Cubic Cd6Si2N from first principles

This crystal was modelled from Mg6Si2N (Fm-3m; itself a constructed crystal) by replacing Mg by Cd.

How was it computed?
We optimised the atoms and lattice with plane-wave r2SCAN in VASP, keeping the symmetry. For comparison we relaxed it with PBEsol (VASP) and the machine-learned potential PET-OMAD-S.

Computing times, on virtual CPUs of a shared AMD EPYC server
Method | k-points | One run
r2SCAN (VASP) | 7×7×7 | not given
r2SCAN (GPAW) | 7×7×7 | 14 min on 8 CPUs
PBEsol (VASP) | 7×7×7 | not given
LAK (VASP) | 7×7×7 | not given
r2SCAN-L (VASP) | 7×7×7 | not given
HSE06 (VASP) | 6×6×6 | not given
PET-OMAD-S | n/a | under 1 s on 1 CPU
One run is the wall time to compute the 9-atom cell from scratch, at fixed geometry with those k-points, plus any analysis of its bands, orbitals and charges, which differs between methods. HSE06 (VASP) takes its exact exchange from every second k-point along each axis.

A machine-learned potential finds that this structure, once disturbed, distorts and gains at least 103 meV per atom. The density of states is a broadened average over interpolated bands, and can be 20% or more from the value at the Fermi level itself.

Where are the atoms?
data_Cd6Si2N
_symmetry_space_group_name_H-M 'Fm-3m'
_symmetry_Int_Tables_number 225
_cell_length_a 8.861
_cell_length_b 8.861
_cell_length_c 8.861
_cell_angle_alpha 90
_cell_angle_beta 90
_cell_angle_gamma 90
loop_
_atom_site_label
_atom_site_fract_x
_atom_site_fract_y
_atom_site_fract_z
N1 0 0 0
Cd1 0 0 0.2613
Si1 0.25 0.25 0.25

What does the calculation predict?
Property | r2SCAN | PBEsol | PET-OMAD-S
Formation energy (eV/atom) | 0.458 | 0.420 | 0.406
Volume per atom (Å³) | 19.33 | 18.77 | 18.73
Bulk modulus (GPa) | n/a | 79 | 77
Density of states at E_F (states/eV per atom) | 0.33 | 0.35 | n/a
Shear modulus (GPa) | n/a | 10 | 14
Debye temperature from elasticity (K) | n/a | 151 | 177
Highest phonon at Γ (cm⁻¹) | n/a | 355 | 347

It has no band gap in r2SCAN. It has none in HSE06 either.

What is known of its stability?
At 0 K, PBEsol finds it unstable, with imaginary vibration at the zone centre (down to 47i cm⁻¹). In r2SCAN it is unstable against its elements.